Relaxed structures from a DFT study of the Σ5 (430)/(100)[001] asymmetric tilt grain boundary in fluorite CoSi2

They can include metastable forms and reference structures, such as a clean host or a free molecule. Learned potentials proposed many of the starting structures, and made any amorphous part.

One form of the boundary (48 Co and 96 Si atoms, net moment 0.7 μB), relaxed in r2SCAN:
144
Lattice="5.3155 0 0 -2.6578 13.2889 -0.0044 0 -6.706 25.6731" pbc="T T T"
Si 0.008 6.644 0
Si 2.65 6.636 -0.002
Co 1.329 8.525 0.259
Si -0.024 10.395 0.487
Si 2.681 10.395 0.487
Co 1.329 12.233 0.801
Si 0.024 0.783 1.08
Si 2.634 0.783 1.08
Co 3.987 2.624 1.444
Si 0.016 4.494 1.573
Si 2.642 4.494 1.573
Co -1.329 6.38 1.856
Si 0.011 8.283 2.092
Si 2.647 8.283 2.092
Co -1.329 10.136 2.37
Si 0.025 11.981 2.673
Si 2.632 11.981 2.673
Co 1.329 0.557 3.034
Si -0.008 2.389 3.266
Si 2.666 2.389 3.266
Co 1.329 4.249 3.512
Si 0.016 6.137 3.561
Si 2.642 6.137 3.561
Co 1.329 7.976 4.018
Si -0.051 9.908 4.214
Si 2.709 9.908 4.214
Co 1.329 11.701 4.599
Si -0.079 0.336 4.8
Si 2.737 0.336 4.8
Si -0.15 4.033 5.208
Si 2.808 4.033 5.208
Co 1.329 5.784 5.515
Si -0.175 7.621 5.631
Si 2.832 7.621 5.631
Co 3.987 2.021 5.783
Co 1.329 -0.85 6.106
Co 1.329 9.596 6.118
Co -1.329 9.745 6.209
Si 0.008 0.593 7.358
Si 2.65 0.593 7.358
Si 0.079 11.202 7.435
Si 2.579 11.202 7.435
Si -0.066 3.187 7.469
Si 2.724 3.187 7.469
Si 0.071 6.027 7.524
Si 2.586 6.027 7.524
Si 0.098 8.578 7.795
Si 2.559 8.578 7.795
Co 3.987 -0.689 8.714
Co 1.329 1.975 8.676
Co -1.329 4.651 8.684
Co -1.329 9.893 8.825
Co 1.329 7.207 9.051
Si -0.009 -2.008 10.128
Si 2.667 -2.008 10.128
Si 0.001 0.637 10.086
Si 2.656 0.637 10.086
Si 0.008 3.287 10.123
Si 2.65 3.287 10.123
Si -0.049 5.882 10.247
Si 2.706 5.882 10.247
Si -0.016 8.6 10.308
Si 2.673 8.6 10.308
Co 1.329 -0.67 11.439
Co 3.987 1.976 11.43
Co 1.329 4.572 11.506
Co 1.329 9.967 11.516
Co -1.329 7.236 11.572
Si 0.026 -2.009 12.796
Si 2.632 -2.009 12.796
Si 0.011 0.666 12.777
Si 2.647 0.666 12.777
Si -0.03 3.287 12.835
Si 2.688 3.287 12.835
Si 0.011 5.908 12.893
Si 2.647 5.908 12.893
Si 0.026 8.584 12.875
Si 2.632 8.584 12.875
Co 3.987 -0.661 14.098
Co 1.329 -3.392 14.154
Co 1.329 2.003 14.165
Co -1.329 4.598 14.241
Co 1.329 7.245 14.232
Si -0.016 -2.026 15.363
Si 2.673 -2.026 15.363
Si -0.049 0.693 15.423
Si 2.706 0.693 15.423
Si 0.008 3.287 15.548
Si 2.65 3.287 15.548
Si -0.009 8.582 15.543
Si 2.667 8.582 15.543
Si 0.001 5.938 15.585
Si 2.656 5.938 15.585
Co 1.329 -0.633 16.62
Co 3.987 -3.319 16.846
Co 3.987 1.923 16.986
Co 1.329 4.599 16.995
Co -1.329 7.264 16.957
Si 0.098 -2.004 17.876
Si 2.559 -2.004 17.876
Si 0.071 0.547 18.147
Si 2.586 0.547 18.147
Si 0.079 -4.628 18.236
Si 2.579 -4.628 18.236
Si -0.066 3.388 18.202
Si 2.724 3.388 18.202
Si 0.008 5.981 18.313
Si 2.65 5.981 18.313
Co 3.987 -3.171 19.462
Co 1.329 -3.022 19.553
Co 1.329 7.424 19.565
Co -1.329 4.553 19.888
Si -0.175 -1.047 20.04
Si 2.832 -1.047 20.04
Co 1.329 0.79 20.156
Si -0.15 2.541 20.463
Si 2.808 2.541 20.463
Si -0.079 6.239 20.871
Si 2.737 6.239 20.871
Co 1.329 -5.127 21.072
Si -0.051 -3.333 21.457
Si 2.709 -3.333 21.457
Co 1.329 -1.401 21.653
Si 0.016 0.438 22.11
Si 2.642 0.438 22.11
Co 1.329 2.326 22.159
Si -0.008 4.185 22.405
Si 2.666 4.185 22.405
Co 1.329 6.017 22.637
Si 0.025 -5.407 22.997
Si 2.632 -5.407 22.997
Co 3.987 -3.562 23.301
Si 0.011 -1.708 23.579
Si 2.647 -1.708 23.579
Co 3.987 0.194 23.815
Si 0.016 2.081 24.098
Si 2.642 2.081 24.098
Co -1.329 3.95 24.227
Si 0.024 5.791 24.59
Si 2.634 5.791 24.59
Co 1.329 -5.658 24.87
Si -0.024 -3.82 25.184
Si 2.681 -3.82 25.184
Co 1.329 -1.951 25.412

One form of the boundary (56 Co and 112 Si atoms, net moment 2 μB), relaxed in r2SCAN:
168
Lattice="5.3155 0 0 -2.6578 13.2889 -0.0019 2.6578 -6.2243 29.5792" pbc="T T T"
Co 0 0 0
Si 1.352 1.835 0.3
Si 3.964 1.835 0.3
Co 0 3.69 0.523
Si 1.295 5.577 0.768
Si 4.021 5.577 0.768
Co 0 7.469 1.057
Si -1.325 9.338 1.322
Si 1.325 9.338 1.322
Co 0 11.212 1.587
Si 1.285 -0.259 1.902
Si 4.031 -0.259 1.902
Co 2.658 1.556 2.229
Si 1.318 3.43 2.373
Si 3.997 3.43 2.373
Co 2.658 5.312 2.572
Si 1.353 7.196 2.863
Si 3.963 7.196 2.863
Co 2.658 9.115 3.212
Si -1.273 10.929 3.434
Si 1.273 10.929 3.434
Co 5.316 -0.554 3.909
Si 1.366 1.303 4.093
Si 3.949 1.303 4.093
Co 0 3.141 4.295
Si 1.323 5.042 4.365
Si 3.992 5.042 4.365
Co 0 6.88 4.716
Si -1.273 8.749 4.974
Si 1.273 8.749 4.974
Co 2.658 10.605 5.408
Co 0 10.619 5.459
Si 1.397 -0.751 5.676
Si 3.919 -0.751 5.676
Si 1.363 3.034 6.031
Si 3.952 3.034 6.031
Co 2.658 4.882 6.245
Co 2.658 1.141 6.387
Si 1.404 6.673 6.381
Si 3.912 6.673 6.381
Co 2.658 8.592 6.902
Si -1.301 10.382 7.563
Si 1.301 10.382 7.563
Si 1.393 -0.31 8.02
Si 3.923 -0.31 8.02
Si 1.348 4.664 8.125
Si 3.967 4.664 8.125
Si 1.383 2.152 8.246
Si 3.933 2.152 8.246
Si -1.125 7.866 8.403
Si 1.125 7.866 8.403
Co 2.658 -1.786 9.238
Co 5.316 -1.76 9.33
Co 0 6.063 9.331
Co 5.316 0.825 9.389
Co 2.658 9.035 9.443
Co 2.658 3.485 9.552
Si 1.383 -0.429 10.798
Si 3.933 -0.429 10.798
Si 1.334 4.862 10.829
Si 3.981 4.862 10.829
Si 1.348 7.522 10.818
Si 3.967 7.522 10.818
Si -1.252 10.172 10.806
Si 1.252 10.172 10.806
Si 1.305 2.176 10.869
Si 4.011 2.176 10.869
Co 5.316 -1.772 12.014
Co 2.658 0.85 12.142
Co 0 3.537 12.14
Co 2.658 6.218 12.107
Co 0 8.82 12.124
Si -1.343 10.178 13.431
Si 1.343 10.178 13.431
Si 1.316 -0.481 13.453
Si 3.999 -0.481 13.453
Si 1.332 2.197 13.472
Si 3.983 2.197 13.472
Si 1.336 4.874 13.459
Si 3.979 4.874 13.459
Si 1.336 7.528 13.479
Si 3.98 7.528 13.479
Co 2.658 -1.815 14.775
Co 5.316 0.854 14.785
Co 2.658 3.53 14.789
Co 0 6.206 14.794
Co 2.658 8.876 14.804
Si 3.972 -3.117 16.148
Si 6.659 -3.117 16.148
Si 1.336 -0.467 16.099
Si 3.98 -0.467 16.099
Si 1.336 2.187 16.119
Si 3.979 2.187 16.119
Si 1.332 4.863 16.106
Si 3.983 4.863 16.106
Si 1.316 7.542 16.126
Si 3.999 7.542 16.126
Co 5.316 3.523 17.438
Co 2.658 6.211 17.436
Co 5.316 -1.76 17.454
Co 2.658 0.842 17.472
Co 0 8.832 17.565
Si 1.334 2.199 18.749
Si 3.981 2.199 18.749
Si 1.305 4.884 18.709
Si 4.011 4.884 18.709
Si 4.064 -3.112 18.772
Si 6.567 -3.112 18.772
Si 1.348 -0.462 18.76
Si 3.967 -0.462 18.76
Si 1.383 7.49 18.78
Si 3.933 7.49 18.78
Co 2.658 3.575 20.027
Co 2.658 -1.975 20.135
Co 5.316 0.998 20.247
Co 0 6.236 20.189
Co 0 8.82 20.248
Co 2.658 8.847 20.34
Si 4.19 -0.806 21.175
Si 6.441 -0.806 21.175
Si 1.383 4.908 21.332
Si 3.933 4.908 21.332
Si 1.348 2.396 21.453
Si 3.967 2.396 21.453
Si 1.393 7.37 21.558
Si 3.923 7.37 21.558
Si 4.014 -3.321 22.016
Si 6.617 -3.321 22.016
Co 2.658 -1.532 22.677
Si 1.404 0.387 23.197
Si 3.912 0.387 23.197
Co 2.658 5.92 23.191
Co 2.658 2.178 23.333
Si 1.363 4.026 23.548
Si 3.952 4.026 23.548
Si 1.397 7.811 23.903
Si 3.919 7.811 23.903
Co 5.316 -3.558 24.119
Co 2.658 -3.545 24.17
Si 4.042 -1.688 24.605
Si 6.589 -1.688 24.605
Co 5.316 0.18 24.862
Si 1.323 2.019 25.213
Si 3.992 2.019 25.213
Co 5.316 3.919 25.283
Si 1.366 5.757 25.485
Si 3.949 5.757 25.485
Co 0 7.614 25.669
Si 4.043 -3.869 26.144
Si 6.588 -3.869 26.144
Co 2.658 -2.055 26.367
Si 1.353 -0.135 26.715
Si 3.963 -0.135 26.715
Co 2.658 1.748 27.006
Si 1.318 3.63 27.205
Si 3.997 3.63 27.205
Co 2.658 5.505 27.35
Si 1.285 7.32 27.676
Si 4.031 7.32 27.676
Co 5.316 -4.152 27.991
Si 3.991 -2.277 28.256
Si 6.64 -2.277 28.256
Co 5.316 -0.408 28.522
Si 1.295 1.484 28.81
Si 4.021 1.484 28.81
Co 5.316 3.371 29.056
Si 1.352 5.225 29.278
Si 3.964 5.225 29.278

The cleaved cell (6 Co and 12 Si atoms, net moment 0.2 μB), relaxed in r2SCAN:
18
Lattice="2.6578 2.6578 0 -2.6578 2.6578 0 0 0 28.9466" pbc="T T F"
Co -0.003 2.66 7.238
Si 1.326 1.331 8.46
Si 1.326 3.989 8.46
Co 2.655 2.66 9.811
Si 1.326 1.331 11.118
Si 1.326 3.989 11.118
Co -0.003 2.66 12.438
Si 1.326 1.331 13.784
Si 1.326 3.989 13.784
Co 2.655 2.66 15.1
Si 1.326 1.331 16.422
Si 1.326 3.989 16.422
Co -0.003 2.66 17.764
Si 1.326 1.331 19.083
Si 1.326 3.989 19.083
Co 2.655 2.66 20.414
Si 1.326 1.331 21.708
Si 1.326 3.989 21.708
